Relaxed structures: Al0.625Ga0.375As0.375P0.625/AlAs0.5P0.5 on AlAs0.375P0.625(110)

Each layer is strained to the substrate's lattice, and an alloy is one quasirandom cell.

Bulk Al0.625Ga0.375As0.375P0.625, strained in its (110) plane (10 Al, 6 As, 6 Ga and 10 P atoms), relaxed in r2SCAN+rVV10:
32
Lattice="7.8333 0 0 0 11.078 0 0 0 7.8144" pbc="T T T"
Al 3.962 5.536 0.927
Al 7.832 11.051 0.928
Ga 3.915 0.015 0.973
As 1.973 4.128 0.963
P 5.86 4.126 0.963
Al 7.788 5.494 0.975
P 1.971 9.715 0.961
P 5.859 9.719 0.962
P 3.931 1.382 2.929
As 7.823 1.387 2.928
Al 5.826 2.798 2.93
As 3.938 6.926 2.929
As 7.814 6.927 2.934
Ga 1.963 8.34 2.887
Al 5.874 8.398 2.936
Al 2.01 2.756 2.976
Ga 3.963 0.045 4.887
Ga 7.788 0.002 4.931
P 1.976 4.133 4.9
P 5.859 4.133 4.899
Al 0.001 5.468 4.887
Ga 3.917 5.519 4.931
As 1.973 9.714 4.897
P 5.86 9.72 4.899
P 3.929 1.385 6.839
P 7.821 1.388 6.84
Al 1.962 2.71 6.796
Al 5.871 2.753 6.839
P 3.933 6.927 6.838
As 7.814 6.928 6.835
Al 5.824 8.35 6.832
Ga 2.005 8.296 6.878

A superlattice of the two layers (52 Al, 28 As, 12 Ga and 36 P atoms), relaxed in r2SCAN:
128
Lattice="7.8333 0 0 0 11.078 0 0 0 31.4015" pbc="T T T"
Al 7.786 5.519 0.949
Al 3.962 5.56 0.904
As 1.972 4.157 0.978
P 5.86 4.152 0.953
P 1.974 9.695 0.956
P 5.86 9.695 0.979
Al 7.831 11.018 0.98
Ga 3.917 11.066 1.023
P 3.932 1.39 2.944
As 7.821 1.393 2.94
Al 5.827 2.806 2.919
As 3.938 6.918 2.929
As 7.812 6.92 2.932
Ga 1.963 8.328 2.884
Al 2.009 2.761 2.979
Al 5.872 8.385 2.95
Ga 7.786 0.005 4.942
Ga 3.962 0.05 4.898
P 1.975 4.128 4.908
P 5.861 4.128 4.895
Al 0.002 5.463 4.887
Ga 3.918 5.511 4.933
As 1.972 9.715 4.889
P 5.858 9.721 4.906
P 3.928 1.387 6.849
Al 1.961 2.711 6.807
Al 5.871 2.752 6.839
P 3.936 6.924 6.84
As 7.816 6.926 6.835
Al 5.827 8.348 6.838
P 7.82 1.387 6.851
Ga 2.009 8.296 6.871
Al 3.963 5.536 8.75
Al 7.831 11.049 8.75
Ga 3.915 0.012 8.792
As 1.972 4.131 8.786
P 5.861 4.128 8.773
Al 7.786 5.497 8.796
P 1.971 9.712 8.769
P 5.86 9.715 8.783
P 3.93 1.382 10.745
As 7.823 1.385 10.747
Al 5.827 2.794 10.735
Ga 1.963 8.339 10.695
Al 2.009 2.754 10.795
As 3.938 6.923 10.757
As 7.813 6.925 10.762
Al 5.873 8.397 10.761
Ga 3.96 0.048 12.705
P 1.975 4.129 12.722
P 5.861 4.131 12.696
Al 0 5.461 12.717
As 1.971 9.716 12.699
P 5.858 9.72 12.724
Ga 7.787 0.003 12.754
Ga 3.92 5.51 12.763
Al 1.961 2.726 14.627
Al 5.871 2.751 14.624
P 3.929 1.392 14.659
P 7.819 1.393 14.66
P 3.936 6.919 14.672
As 7.813 6.917 14.67
Ga 2.006 8.272 14.654
Al 5.827 8.344 14.653
Al 3.963 0.032 16.611
As 1.973 4.149 16.616
As 5.861 4.147 16.638
Al 3.92 5.608 16.641
As 1.971 9.694 16.636
P 5.859 9.689 16.612
Al 7.784 11.067 16.566
Al 7.831 5.565 16.69
P 3.932 1.351 18.586
As 7.82 1.355 18.586
Al 2.007 2.722 18.585
Al 5.828 2.764 18.644
P 3.931 6.952 18.601
P 7.818 6.954 18.604
Al 1.961 8.277 18.634
Al 5.871 8.325 18.576
As 1.972 4.181 20.534
P 5.859 4.179 20.545
Al 7.785 5.55 20.51
P 1.973 9.668 20.548
P 5.861 9.666 20.538
Al 3.919 11.03 20.501
Al 7.831 10.986 20.544
Al 3.963 5.595 20.554
As 3.931 1.356 22.506
As 7.818 1.358 22.504
Al 1.96 2.774 22.518
Al 5.872 2.818 22.481
P 3.932 6.946 22.513
As 7.82 6.946 22.515
Al 2.006 8.312 22.486
Al 5.829 8.356 22.522
Al 3.963 0.002 24.543
As 1.974 4.174 24.509
As 5.86 4.17 24.519
Al 3.92 5.633 24.497
Al 7.831 5.588 24.544
As 1.972 9.67 24.519
P 5.859 9.668 24.508
Al 7.784 11.036 24.496
P 3.933 1.359 26.485
As 7.82 1.361 26.483
Al 2.007 2.728 26.47
Al 5.829 2.774 26.529
P 3.931 6.947 26.474
P 7.818 6.95 26.476
Al 1.961 8.269 26.524
Al 5.871 8.312 26.466
As 1.972 4.18 28.423
P 5.859 4.177 28.445
Al 3.962 5.596 28.426
Al 7.787 5.553 28.382
P 1.973 9.664 28.442
P 5.861 9.664 28.42
Al 3.921 11.028 28.392
Al 7.83 10.986 28.435
As 3.931 1.354 30.392
As 7.816 1.351 30.396
Al 1.958 2.757 30.398
Al 5.873 2.821 30.396
P 3.932 6.95 30.382
As 7.822 6.954 30.383
Al 2.009 8.335 30.407
Al 5.829 8.36 30.408
